Relaxed structures from a DFT study of these cases:
- HfCl4 adsorbed on a full inhibitor layer of (dimethylamino)trimethylsilane (bound by SiMe3(NMe2) + H* → SiC3H9* + C2H7N; 2.5 per nm²) on amorphous Si2N2O with 1.7 NH2, 3.4 OH and 3.4 NH per nm²
- the reaction O-[C3H9Si]* + HfCl4 → O-HfCl3* + [C3H9Si]Cl at a full inhibitor layer of (dimethylamino)trimethylsilane (bound by SiMe3(NMe2) + H* → SiC3H9* + C2H7N; 2.5 per nm²) on amorphous Si2N2O with 1.7 NH2, 3.4 OH and 3.4 NH per nm²
- the reaction O-H* + HfCl4 → O-HfCl3* + HCl at a full inhibitor layer of (dimethylamino)trimethylsilane (bound by SiMe3(NMe2) + H* → SiC3H9* + C2H7N; 2.5 per nm²) on amorphous Si2N2O with 1.7 NH2, 3.4 OH and 3.4 NH per nm²
- HfCl4 adsorbed on a full inhibitor layer of (dimethylamino)trimethylsilane (bound by SiMe3(NMe2) + H* → SiC3H9* + C2H7N; 2.5 per nm²), less one molecule per cell, on amorphous Si2N2O with 1.7 NH2, 3.4 OH and 3.4 NH per nm²
- the reaction O-[C3H9Si]* + HfCl4 → O-HfCl3* + [C3H9Si]Cl at a full inhibitor layer of (dimethylamino)trimethylsilane (bound by SiMe3(NMe2) + H* → SiC3H9* + C2H7N; 2.5 per nm²), less one molecule per cell, on amorphous Si2N2O with 1.7 NH2, 3.4 OH and 3.4 NH per nm²
- the reaction O-H* + HfCl4 → O-HfCl3* + HCl at a full inhibitor layer of (dimethylamino)trimethylsilane (bound by SiMe3(NMe2) + H* → SiC3H9* + C2H7N; 2.5 per nm²), less one molecule per cell, on amorphous Si2N2O with 1.7 NH2, 3.4 OH and 3.4 NH per nm²

They can include metastable forms and reference structures, such as a clean host or a free molecule. Learned potentials proposed many of the starting structures, and made any amorphous part.

A slab (C9Cl4H48HfN38O18Si38), relaxed in r2SCAN+rVV10 with the first 43 atoms held:
156
Lattice="10.922 0 0 0.0679 10.7905 0 0 0 30" pbc="T T F"
H 0.708 9.594 6
H 10.115 7.177 6.79
N 0.896 10.101 6.853
H 7.609 5.787 6.981
H 4.85 7.588 7.139
H 3.106 3.447 7.18
H 0.412 4.178 7.151
H 6.426 8.573 7.281
H 3.903 5.499 7.486
H 7.761 3.693 7.649
O 9.733 1.228 7.785
H 4.053 0.94 7.923
N 7.094 8.241 7.956
Si 10.594 10.637 7.956
N 2.712 3.195 8.079
Si 4.576 6.609 8.206
Si 7.427 6.565 8.23
Si 10.137 7.73 8.165
N 9.49 9.339 8.226
N 7.232 0.273 8.261
Si 1.631 9.395 8.302
H 3.095 9.39 8.338
N 7.762 3.069 8.437
Si 1.142 3.917 8.402
H 6.286 0.528 8.525
Si 8.35 1.501 8.583
N 0.922 7.84 8.628
Si 3.59 1.934 8.909
Si 7.85 9.495 8.861
N 6.018 6.035 9.082
N 8.939 6.819 9.06
N 0.775 10.541 9.269
N 3.588 7.161 9.469
O 0.424 2.97 9.571
N 1.164 5.246 9.554
Si 1.85 6.815 9.665
O 4.874 2.335 9.835
O 2.588 1.441 10.069
Si 8.107 3.356 10.133
N 8.503 1.684 10.305
N 9.365 4.446 10.44
Si 9.002 6.091 10.548
Si 0.161 4.258 10.594
Si 1.453 0.448 10.611
N 7.648 9.661 10.612
Si 6.157 5.466 10.722
N 6.684 3.834 10.949
Si 3.839 7.179 11.172
O 2.455 10.039 11.247
Si 7.762 0.543 11.256
Si 5.551 2.588 11.316
O 10.35 6.6 11.27
N 2.105 7.258 11.34
N 7.514 6.322 11.365
O 4.791 5.891 11.494
N 0.448 1.039 11.925
N 6.287 1.135 11.987
Si 1.808 8.79 12.041
O 4.425 8.389 12.076
N 0.136 9.121 12.074
N 0.43 3.981 12.348
Si 7.968 9.207 12.319
O 4.628 3.44 12.358
Si 10.427 7.647 12.522
N 8.799 10.728 12.53
Si 10.462 10.621 12.707
Si 0.9 2.379 12.927
N 8.834 7.903 12.95
Si 7.985 6.419 13.001
N 2.539 2.215 13.289
Si 6.01 0.183 13.482
N 6.68 9.312 13.452
Si 10.711 5.098 13.626
Si 4.019 8.968 13.595
Si 3.724 3.364 13.691
N 8.974 5.151 13.671
N 0.373 6.736 13.654
N 2.338 8.678 13.669
N 4.405 10.65 13.688
Si 3.366 1.088 14.335
N 6.883 6.423 14.279
O 10.687 10.494 14.33
O 0.199 2.084 14.43
O 3.133 4.688 14.427
O 6.688 1.007 14.728
Si 1.367 7.701 14.711
Si 6.428 8.057 14.715
N 4.461 2.361 14.857
N 4.751 8.133 14.866
O 6.922 3.686 14.959
Si 7.779 5.053 14.955
N 0.42 4.584 15.15
H 0.35 3.553 15.172
Si 0.518 0.708 15.319
H 4.2 7.403 15.311
N 2.201 0.464 15.363
Si 6.068 2.356 15.443
H 10.696 9.093 15.41
Si 2.062 5.047 15.625
N 2.275 6.723 15.784
O 0.443 8.501 15.775
H 2.551 10.508 15.986
O 7.214 8.364 16.094
N 8.498 5.461 16.504
H 8.507 6.48 16.588
H 2.104 7.032 16.738
H 5.072 10.508 16.694
O 0.084 0.497 16.844
H 8.198 0.169 17.093
N 6.066 2.368 17.132
Cl 9.344 2.77 17.112
O 1.847 4.452 17.118
H 7.926 5.121 17.276
Hf 10.765 4.663 17.484
H 4.392 9.064 17.453
C 5.17 9.822 17.539
H 5.275 1.984 17.628
Si 6.852 9.033 17.578
H 2.306 9.169 17.598
H 6.916 2.211 17.653
H 3.185 1.155 17.818
C 8.187 10.25 17.919
H 9.149 9.743 18.001
H 2.177 2.576 18.075
Cl 10.477 6.875 18.248
Si 0.913 0.378 18.311
C 2.353 1.555 18.401
H 6.14 6.842 18.495
C 1.757 9.483 18.487
H 5 10.385 18.46
H 4.635 4.298 18.553
H 1.028 8.711 18.712
H 7.946 0.02 18.84
C 6.82 7.638 18.816
H 7.812 7.208 18.968
H 7.62 3.9 19.306
H 2.474 9.532 19.312
H 2.678 1.593 19.445
H 9.913 1.375 19.562
C 4.392 4.505 19.598
C 10.655 0.597 19.733
Cl 0.18 3.958 19.713
H 4.393 5.59 19.744
H 3.377 4.149 19.78
H 6.465 7.999 19.786
H 10.207 10.454 19.961
C 7.375 4.19 20.331
H 7.526 5.268 20.428
Cl 5.519 1.639 20.499
H 0.313 0.883 20.614
Si 5.625 3.723 20.744
H 8.091 3.69 20.985
C 5.22 4.066 22.524
H 5.293 5.138 22.727
H 4.204 3.748 22.764
H 5.907 3.548 23.195

A slab (C6Cl3H39HfN38O18Si37), relaxed in r2SCAN+rVV10 with the first 43 atoms held:
142
Lattice="10.922 0 0 0.0679 10.7905 0 0 0 30" pbc="T T F"
H 0.708 9.594 6
H 10.115 7.177 6.79
N 0.896 10.101 6.853
H 7.609 5.787 6.981
H 4.85 7.588 7.139
H 3.106 3.447 7.18
H 0.412 4.178 7.151
H 6.426 8.573 7.281
H 3.903 5.499 7.486
H 7.761 3.693 7.649
O 9.733 1.228 7.785
H 4.053 0.94 7.923
N 7.094 8.241 7.956
Si 10.594 10.637 7.956
N 2.712 3.195 8.079
Si 4.576 6.609 8.206
Si 7.427 6.565 8.23
Si 10.137 7.73 8.165
N 9.49 9.339 8.226
N 7.232 0.273 8.261
Si 1.631 9.395 8.302
H 3.095 9.39 8.338
N 7.762 3.069 8.437
Si 1.142 3.917 8.402
H 6.286 0.528 8.525
Si 8.35 1.501 8.583
N 0.922 7.84 8.628
Si 3.59 1.934 8.909
Si 7.85 9.495 8.861
N 6.018 6.035 9.082
N 8.939 6.819 9.06
N 0.775 10.541 9.269
N 3.588 7.161 9.469
O 0.424 2.97 9.571
N 1.164 5.246 9.554
Si 1.85 6.815 9.665
O 4.874 2.335 9.835
O 2.588 1.441 10.069
Si 8.107 3.356 10.133
N 8.503 1.684 10.305
N 9.365 4.446 10.44
Si 9.002 6.091 10.548
Si 0.161 4.258 10.594
Si 1.454 0.447 10.611
N 7.647 9.662 10.613
Si 6.157 5.465 10.721
N 6.684 3.834 10.949
Si 3.84 7.177 11.172
O 2.455 10.038 11.25
Si 7.762 0.544 11.257
Si 5.55 2.59 11.318
O 10.35 6.602 11.27
N 2.105 7.258 11.34
N 7.513 6.324 11.363
O 4.791 5.888 11.493
N 0.446 1.038 11.924
N 6.289 1.139 11.992
Si 1.81 8.789 12.046
O 4.43 8.381 12.08
N 0.139 9.122 12.082
N 0.43 3.98 12.345
Si 7.968 9.208 12.32
O 4.629 3.444 12.36
Si 10.428 7.647 12.524
N 8.799 10.729 12.531
Si 10.461 10.621 12.711
Si 0.902 2.378 12.921
N 8.834 7.904 12.949
Si 7.983 6.421 12.997
N 2.541 2.21 13.275
Si 6.013 0.183 13.486
N 6.683 9.312 13.456
Si 10.708 5.097 13.621
Si 4.024 8.963 13.598
Si 3.719 3.363 13.69
N 8.971 5.151 13.664
N 0.373 6.733 13.653
N 2.345 8.669 13.672
N 4.408 10.645 13.682
Si 3.367 1.084 14.321
N 6.88 6.423 14.275
O 10.68 10.501 14.337
O 0.207 2.084 14.426
O 3.117 4.676 14.436
O 6.682 1.003 14.741
Si 1.37 7.692 14.713
Si 6.433 8.057 14.719
N 4.457 2.356 14.851
O 6.914 3.682 14.932
Si 7.773 5.047 14.943
N 4.755 8.138 14.878
N 0.404 4.58 15.144
H 0.335 3.549 15.163
N 2.205 0.457 15.349
Si 0.525 0.711 15.318
H 4.206 7.406 15.32
Si 6.062 2.361 15.439
H 10.701 9.094 15.397
Si 2.043 5.034 15.635
N 2.267 6.71 15.792
O 0.448 8.505 15.769
H 2.556 10.499 15.97
O 7.228 8.357 16.094
N 8.48 5.44 16.503
H 8.481 6.457 16.601
H 2.085 7.022 16.743
H 5.151 10.516 16.756
O 0.111 0.514 16.853
Cl 9.31 2.739 17.049
N 6.049 2.409 17.128
O 1.808 4.428 17.122
H 8.25 0.106 17.22
H 7.897 5.082 17.259
Hf 10.722 4.64 17.468
H 4.422 9.084 17.493
H 5.235 2.073 17.62
Si 6.879 8.964 17.607
H 2.379 9.191 17.556
C 5.225 9.813 17.589
H 3.169 1.263 17.714
H 6.893 2.291 17.667
H 9.198 9.617 18.044
C 8.24 10.138 18.001
Cl 10.48 6.867 18.208
Si 0.955 0.368 18.308
H 2.17 2.603 18.27
C 2.392 1.552 18.425
H 6.087 6.762 18.44
C 1.792 9.467 18.433
H 5.068 10.367 18.519
H 1.046 8.693 18.584
C 6.793 7.523 18.789
H 7.767 7.054 18.942
H 8.087 10.646 18.955
H 2.468 9.464 19.293
H 2.803 1.446 19.434
H 9.944 1.317 19.561
C 10.709 0.564 19.74
Cl 0.036 3.94 19.705
H 6.441 7.859 19.768
H 10.292 10.408 19.981
H 0.36 0.882 20.614

A slab (C6Cl4H40HfN38O18Si37), relaxed in r2SCAN+rVV10 with the first 43 atoms held:
144
Lattice="10.922 0 0 0.0679 10.7905 0 0 0 30" pbc="T T F"
H 0.708 9.594 6
H 10.115 7.177 6.79
N 0.896 10.101 6.853
H 7.609 5.787 6.981
H 4.85 7.588 7.139
H 3.106 3.447 7.18
H 0.412 4.178 7.151
H 6.426 8.573 7.281
H 3.903 5.499 7.486
H 7.761 3.693 7.649
O 9.733 1.228 7.785
H 4.053 0.94 7.923
N 7.094 8.241 7.956
Si 10.594 10.637 7.956
N 2.712 3.195 8.079
Si 4.576 6.609 8.206
Si 7.427 6.565 8.23
Si 10.137 7.73 8.165
N 9.49 9.339 8.226
N 7.232 0.273 8.261
Si 1.631 9.395 8.302
H 3.095 9.39 8.338
N 7.762 3.069 8.437
Si 1.142 3.917 8.402
H 6.286 0.528 8.525
Si 8.35 1.501 8.583
N 0.922 7.84 8.628
Si 3.59 1.934 8.909
Si 7.85 9.495 8.861
N 6.018 6.035 9.082
N 8.939 6.819 9.06
N 0.775 10.541 9.269
N 3.588 7.161 9.469
O 0.424 2.97 9.571
N 1.164 5.246 9.554
Si 1.85 6.815 9.665
O 4.874 2.335 9.835
O 2.588 1.441 10.069
Si 8.107 3.356 10.133
N 8.503 1.684 10.305
N 9.365 4.446 10.44
Si 9.002 6.091 10.548
Si 0.161 4.258 10.594
Si 1.45 0.45 10.609
N 7.647 9.663 10.623
Si 6.157 5.465 10.727
N 6.684 3.829 10.957
Si 3.834 7.191 11.182
Si 7.757 0.546 11.268
Si 5.551 2.574 11.306
O 10.336 6.615 11.283
N 2.1 7.268 11.343
O 2.442 10.043 11.261
N 7.524 6.315 11.366
O 4.801 5.911 11.502
N 0.43 1.049 11.898
N 6.269 1.122 12.005
O 4.39 8.404 12.112
Si 1.793 8.795 12.055
N 0.121 9.122 12.082
O 4.578 3.399 12.295
N 0.438 4.019 12.32
Si 7.961 9.214 12.336
Si 10.424 7.644 12.546
N 8.79 10.734 12.548
Si 10.459 10.63 12.698
Si 0.851 2.42 12.884
Si 8.017 6.399 12.993
N 8.825 7.908 12.978
N 2.466 2.234 13.334
Si 5.94 0.193 13.51
N 6.658 9.323 13.475
Si 3.698 3.374 13.635
Si 3.969 8.99 13.631
N 9.009 5.149 13.72
Si 10.779 5.077 13.694
N 0.378 6.744 13.682
N 2.294 8.708 13.701
N 4.325 10.676 13.76
O 3.22 4.803 14.22
N 6.843 6.393 14.201
O 10.925 2.165 14.291
O 10.703 10.505 14.331
Si 3.269 1.13 14.421
Si 6.382 8.003 14.636
O 6.624 1.004 14.766
N 4.412 2.391 14.841
Si 1.36 7.7 14.755
O 6.813 3.719 14.907
Si 7.738 5.039 14.928
N 4.738 8.134 14.871
N 0.623 4.592 15.156
Si 0.346 0.895 15.263
Si 6.017 2.378 15.424
H 4.181 7.431 15.352
H 10.783 9.155 15.396
N 2.032 0.66 15.504
H 0.36 3.68 15.499
Si 2.249 5.053 15.534
N 2.335 6.736 15.769
O 0.427 8.498 15.834
O 7.237 8.173 16.106
H 7.828 7.377 16.221
H 2.337 10.783 16.231
N 8.368 5.495 16.442
H 9.375 5.528 16.543
O 10.522 1.032 16.674
H 2.305 7.033 16.737
O 2.751 4.293 16.864
N 6.241 2.389 17.114
H 8.451 9.707 17.178
H 7.933 5.258 17.321
Cl 4.977 10.161 17.34
H 7.631 0.532 17.38
H 5.755 1.676 17.644
H 6.108 3.286 17.561
Cl 5.289 6.523 17.843
C 8.334 10.568 17.838
H 10.678 4.141 17.856
H 1.759 1.648 18.002
Si 9.971 0.488 18.14
H 0.431 5.751 18.13
Hf 6.492 8.508 18.209
H 0.322 9.133 18.152
Si 2.19 4.045 18.413
C 0.446 4.713 18.479
H 3.395 1.925 18.572
C 2.351 2.22 18.714
C 0.261 9.99 18.824
H 7.972 10.32 18.848
H 9.057 2.657 18.891
Cl 8.555 7.505 18.894
H 1.267 10.379 18.989
C 9.711 1.894 19.319
H 0.053 4.714 19.498
H 10.636 2.368 19.641
H 2.062 1.936 19.728
H 4.226 4.642 19.731
C 3.174 4.928 19.719
H 3.125 6.016 19.652
H 10.8 9.633 19.785
H 9.214 1.497 20.209
Cl 5.893 9.027 20.416
H 2.746 4.641 20.686

A slab (C6Cl4H40HfN38O18Si37), relaxed in r2SCAN+rVV10 with the first 43 atoms held:
144
Lattice="10.922 0 0 0.0679 10.7905 0 0 0 30" pbc="T T F"
H 0.708 9.594 6
H 10.115 7.177 6.79
N 0.896 10.101 6.853
H 7.609 5.787 6.981
H 4.85 7.588 7.139
H 3.106 3.447 7.18
H 0.412 4.178 7.151
H 6.426 8.573 7.281
H 3.903 5.499 7.486
H 7.761 3.693 7.649
O 9.733 1.228 7.785
H 4.053 0.94 7.923
N 7.094 8.241 7.956
Si 10.594 10.637 7.956
N 2.712 3.195 8.079
Si 4.576 6.609 8.206
Si 7.427 6.565 8.23
Si 10.137 7.73 8.165
N 9.49 9.339 8.226
N 7.232 0.273 8.261
Si 1.631 9.395 8.302
H 3.095 9.39 8.338
N 7.762 3.069 8.437
Si 1.142 3.917 8.402
H 6.286 0.528 8.525
Si 8.35 1.501 8.583
N 0.922 7.84 8.628
Si 3.59 1.934 8.909
Si 7.85 9.495 8.861
N 6.018 6.035 9.082
N 8.939 6.819 9.06
N 0.775 10.541 9.269
N 3.588 7.161 9.469
O 0.424 2.97 9.571
N 1.164 5.246 9.554
Si 1.85 6.815 9.665
O 4.874 2.335 9.835
O 2.588 1.441 10.069
Si 8.107 3.356 10.133
N 8.503 1.684 10.305
N 9.365 4.446 10.44
Si 9.002 6.091 10.548
Si 0.161 4.258 10.594
Si 1.452 0.449 10.606
N 7.65 9.656 10.617
Si 6.163 5.469 10.733
N 6.685 3.831 10.955
Si 3.832 7.187 11.183
Si 7.756 0.542 11.259
Si 5.554 2.574 11.3
O 10.336 6.613 11.284
N 2.099 7.264 11.343
O 2.445 10.041 11.258
N 7.53 6.312 11.392
O 4.805 5.913 11.507
N 0.43 1.049 11.889
N 6.261 1.112 11.979
Si 1.792 8.794 12.05
O 4.38 8.402 12.112
N 0.121 9.119 12.066
O 4.581 3.389 12.295
N 0.442 4.023 12.32
Si 7.965 9.209 12.327
Si 10.434 7.642 12.544
N 8.788 10.732 12.542
Si 10.458 10.627 12.681
Si 0.851 2.422 12.872
Si 8.037 6.408 13.023
N 8.839 7.917 12.988
N 2.464 2.234 13.329
N 6.647 9.315 13.446
Si 5.929 0.185 13.477
Si 3.697 3.373 13.632
Si 3.952 8.995 13.625
Si 10.795 5.073 13.71
N 9.03 5.157 13.746
N 0.384 6.742 13.686
N 2.281 8.713 13.701
N 4.315 10.677 13.742
O 3.226 4.814 14.193
O 10.912 2.167 14.268
N 6.899 6.425 14.275
O 10.709 10.497 14.312
Si 3.264 1.129 14.418
Si 6.361 8.024 14.628
O 6.622 1.003 14.715
O 6.808 3.693 14.708
N 4.402 2.386 14.85
Si 1.359 7.698 14.762
Si 7.747 4.989 14.931
N 4.72 8.139 14.867
Si 0.341 0.897 15.234
N 0.652 4.582 15.168
H 4.157 7.439 15.348
Si 6.028 2.401 15.353
H 10.814 9.179 15.394
N 2.021 0.668 15.495
H 0.368 3.688 15.539
Si 2.281 5.049 15.531
N 2.339 6.734 15.769
O 0.424 8.499 15.842
O 7.121 8.353 16.128
H 7.938 7.842 16.238
H 2.252 0.032 16.251
N 8.333 5.062 16.518
O 10.496 1.018 16.628
H 9.219 5.521 16.686
H 2.297 7.021 16.74
O 2.853 4.285 16.821
H 7.595 0.427 17.047
N 6.265 2.57 17.022
H 7.71 5.202 17.302
Cl 4.876 10.417 17.271
H 7.154 2.911 17.355
H 8.54 9.702 17.456
H 5.843 1.924 17.671
C 8.256 10.699 17.797
H 1.357 1.931 17.948
Cl 4.841 6.981 18.046
Si 9.847 0.72 18.111
Hf 6.328 8.757 18.206
H 3.034 1.541 18.306
H 9.275 3.112 18.26
Si 2.684 3.964 18.441
H 0.44 5.043 18.517
H 0.096 9.356 18.45
C 2.196 2.182 18.592
H 5.135 4.162 18.718
Cl 8.303 7.483 18.777
H 7.756 10.686 18.776
C 9.585 2.344 18.976
C 10.941 10.275 19.038
C 1.368 5.119 19.091
H 1.703 6.16 19.05
H 1.026 10.631 19.254
C 4.279 4.147 19.393
H 10.489 2.703 19.468
H 1.936 1.944 19.627
H 8.806 2.256 19.739
H 4.312 5.045 20.009
H 10.459 10.016 19.986
H 4.391 3.281 20.052
H 1.13 4.904 20.136
Cl 5.999 9.483 20.412

A slab (C6H40N38O18Si37), relaxed in r2SCAN+rVV10 with the first 43 atoms held:
139
Lattice="10.922 0 0 0.0679 10.7905 0 0 0 27.5" pbc="T T F"
H 0.708 9.594 6
H 10.115 7.177 6.79
N 0.896 10.101 6.853
H 7.609 5.787 6.981
H 4.85 7.588 7.139
H 3.106 3.447 7.18
H 0.412 4.178 7.151
H 6.426 8.573 7.28
H 3.903 5.499 7.486
H 7.761 3.693 7.649
O 9.733 1.228 7.785
H 4.053 0.94 7.923
N 7.094 8.241 7.956
Si 10.594 10.637 7.956
N 2.712 3.195 8.079
Si 4.576 6.609 8.206
Si 7.427 6.565 8.23
Si 10.137 7.73 8.165
N 9.49 9.339 8.226
N 7.232 0.273 8.261
Si 1.631 9.395 8.302
H 3.095 9.39 8.338
N 7.762 3.069 8.437
Si 1.142 3.917 8.402
H 6.286 0.528 8.525
Si 8.35 1.501 8.583
N 0.922 7.84 8.628
Si 3.59 1.934 8.909
Si 7.85 9.495 8.861
N 6.018 6.035 9.082
N 8.939 6.819 9.06
N 0.775 10.541 9.269
N 3.588 7.161 9.469
O 0.424 2.97 9.571
N 1.164 5.246 9.554
Si 1.85 6.815 9.665
O 4.874 2.335 9.835
O 2.588 1.441 10.069
Si 8.107 3.356 10.133
N 8.503 1.684 10.305
N 9.365 4.446 10.44
Si 9.002 6.091 10.548
Si 0.161 4.258 10.594
Si 1.46 0.44 10.608
N 7.651 9.656 10.606
Si 6.164 5.465 10.73
N 6.684 3.828 10.954
Si 3.833 7.167 11.184
Si 7.762 0.537 11.251
Si 5.557 2.573 11.297
O 10.34 6.602 11.286
N 2.102 7.251 11.347
O 2.456 10.031 11.26
N 7.524 6.307 11.396
O 4.793 5.882 11.496
N 0.445 1.041 11.893
N 6.261 1.108 11.958
O 4.39 8.361 12.135
Si 1.809 8.78 12.058
N 0.138 9.107 12.061
O 4.6 3.372 12.325
N 0.43 4.016 12.323
Si 7.962 9.204 12.309
Si 10.428 7.64 12.542
N 8.799 10.724 12.525
Si 10.467 10.613 12.672
Si 0.851 2.416 12.881
Si 8.009 6.412 13.04
N 8.831 7.913 12.969
Si 5.923 0.17 13.433
N 2.467 2.236 13.351
N 6.628 9.321 13.392
Si 3.709 3.359 13.657
Si 10.757 5.07 13.702
N 0.369 6.741 13.694
N 2.312 8.678 13.71
Si 3.991 8.964 13.651
N 4.314 10.666 13.739
N 9 5.155 13.758
O 3.223 4.79 14.229
O 10.918 2.139 14.276
N 6.886 6.444 14.31
O 10.722 10.456 14.296
Si 3.262 1.111 14.415
O 6.631 0.971 14.682
Si 6.454 8.094 14.692
O 6.807 3.699 14.844
Si 1.372 7.678 14.76
N 4.41 2.364 14.88
N 4.78 8.193 14.943
Si 7.739 5.028 14.981
N 0.61 4.566 15.147
Si 0.338 0.855 15.221
Si 6.048 2.346 15.363
H 4.254 7.436 15.374
N 2.027 0.62 15.493
Si 2.22 5.02 15.523
H 10.765 9.085 15.481
H 0.275 3.722 15.584
N 2.341 6.702 15.788
O 0.49 8.487 15.885
O 7.386 8.522 15.974
H 7.495 9.473 16.078
H 2.281 10.616 16.096
O 10.451 0.934 16.597
N 8.353 5.092 16.564
H 9.057 5.799 16.733
H 2.134 6.956 16.748
O 2.651 4.217 16.856
N 6.301 2.328 17.055
H 7.69 5.085 17.328
H 7.243 2.55 17.35
H 5.568 4.722 17.478
H 5.954 1.548 17.593
H 4.847 6.348 17.568
C 4.95 5.389 18.082
H 7.988 0.248 18.212
Si 10.409 0.74 18.233
H 9.005 9.55 18.166
Si 3.306 4.553 18.335
H 1.122 9.64 18.27
H 1.918 0.373 18.554
H 3.891 2.179 18.555
H 0.288 3.028 18.619
H 9.455 2.993 18.616
C 8.945 10.545 18.616
C 1.075 10.605 18.782
H 2.128 6.696 18.915
C 10.343 2.455 18.958
H 5.464 5.569 19.03
C 3.477 2.93 19.229
H 1.12 5.288 19.266
C 2.144 5.669 19.288
H 2.51 2.57 19.587
H 8.798 10.419 19.691
H 1.061 10.415 19.858
H 10.342 2.453 20.05
H 4.142 3.017 20.092
H 2.452 5.721 20.336

A slab (C6H40N38O18Si37), relaxed in r2SCAN+rVV10 with the first 43 atoms held:
139
Lattice="10.922 0 0 0.0679 10.7905 0 0 0 27.5" pbc="T T F"
H 0.708 9.594 6
H 10.115 7.177 6.79
N 0.896 10.101 6.853
H 7.609 5.787 6.981
H 4.85 7.588 7.139
H 3.106 3.447 7.18
H 0.412 4.178 7.151
H 6.426 8.573 7.28
H 3.903 5.499 7.486
H 7.761 3.693 7.649
O 9.733 1.228 7.785
H 4.053 0.94 7.923
N 7.094 8.241 7.956
Si 10.594 10.637 7.956
N 2.712 3.195 8.079
Si 4.576 6.609 8.206
Si 7.427 6.565 8.23
Si 10.137 7.73 8.165
N 9.49 9.339 8.226
N 7.232 0.273 8.261
Si 1.631 9.395 8.302
H 3.095 9.39 8.338
N 7.762 3.069 8.437
Si 1.142 3.917 8.402
H 6.286 0.528 8.525
Si 8.35 1.501 8.583
N 0.922 7.84 8.628
Si 3.59 1.934 8.909
Si 7.85 9.495 8.861
N 6.018 6.035 9.082
N 8.939 6.819 9.06
N 0.775 10.541 9.269
N 3.588 7.161 9.469
O 0.424 2.97 9.571
N 1.164 5.246 9.554
Si 1.85 6.815 9.665
O 4.874 2.335 9.835
O 2.588 1.441 10.069
Si 8.107 3.356 10.133
N 8.503 1.684 10.305
N 9.365 4.446 10.44
Si 9.002 6.091 10.548
Si 0.161 4.258 10.594
Si 1.459 0.441 10.607
N 7.65 9.655 10.612
Si 6.161 5.465 10.728
N 6.685 3.828 10.955
Si 3.834 7.176 11.185
Si 7.761 0.537 11.253
Si 5.557 2.571 11.299
O 10.34 6.603 11.286
N 2.103 7.254 11.347
O 2.453 10.033 11.261
N 7.521 6.311 11.383
O 4.796 5.892 11.498
N 0.444 1.044 11.892
N 6.262 1.108 11.964
O 4.389 8.375 12.135
Si 1.806 8.783 12.058
N 0.134 9.109 12.06
O 4.599 3.382 12.318
N 0.43 4.015 12.324
Si 7.958 9.209 12.325
Si 10.422 7.642 12.54
N 8.8 10.727 12.529
Si 10.467 10.616 12.674
Si 0.857 2.415 12.881
Si 7.997 6.411 13.024
N 8.826 7.91 12.97
N 2.472 2.239 13.353
N 6.638 9.325 13.43
Si 5.937 0.178 13.455
Si 3.711 3.37 13.652
N 8.986 5.149 13.736
Si 10.746 5.074 13.691
N 0.361 6.743 13.693
N 2.307 8.684 13.711
Si 3.987 8.978 13.652
N 4.326 10.677 13.756
O 3.203 4.799 14.219
O 10.931 2.141 14.282
N 6.869 6.435 14.283
O 10.737 10.462 14.295
Si 3.274 1.126 14.428
O 6.657 1.007 14.673
Si 6.438 8.082 14.711
Si 1.36 7.689 14.758
N 4.416 2.392 14.881
O 6.762 3.746 14.946
N 4.765 8.194 14.94
Si 7.732 5.05 14.976
Si 0.35 0.856 15.23
N 0.577 4.578 15.155
Si 6.052 2.335 15.394
H 4.232 7.449 15.381
N 2.039 0.637 15.505
H 0.311 3.669 15.504
Si 2.197 5.028 15.509
H 10.754 9.101 15.475
N 2.318 6.707 15.792
O 0.465 8.488 15.88
O 7.306 8.471 16.042
H 2.309 10.676 16.154
H 7.77 7.726 16.442
N 8.363 5.308 16.54
O 10.473 0.944 16.607
H 9.358 5.492 16.586
O 2.627 4.214 16.836
H 2.096 6.952 16.75
N 6.382 2.109 17.055
H 5.541 4.839 17.079
H 8.092 4.673 17.277
H 6.456 1.154 17.374
H 4.88 6.37 17.625
H 5.947 2.683 17.758
H 8.195 10.301 17.778
C 5.027 5.325 17.912
H 9.449 9.111 18.061
Si 10.318 0.584 18.208
Si 3.388 4.5 18.267
H 1.296 9.746 18.328
H 3.891 2.078 18.417
C 9.068 10.08 18.394
H 1.851 0.585 18.633
H 8.884 2.519 18.661
H 10.59 2.965 18.795
H 5.697 5.318 18.776
C 1.088 10.697 18.828
C 9.857 2.189 19.034
H 2.302 6.647 18.978
C 3.575 2.854 19.117
C 2.332 5.613 19.332
H 1.305 5.243 19.383
H 8.745 9.977 19.433
H 2.617 2.543 19.54
H 4.293 2.895 19.939
H 1.055 10.504 19.903
H 9.798 2.104 20.122
H 2.72 5.636 20.354
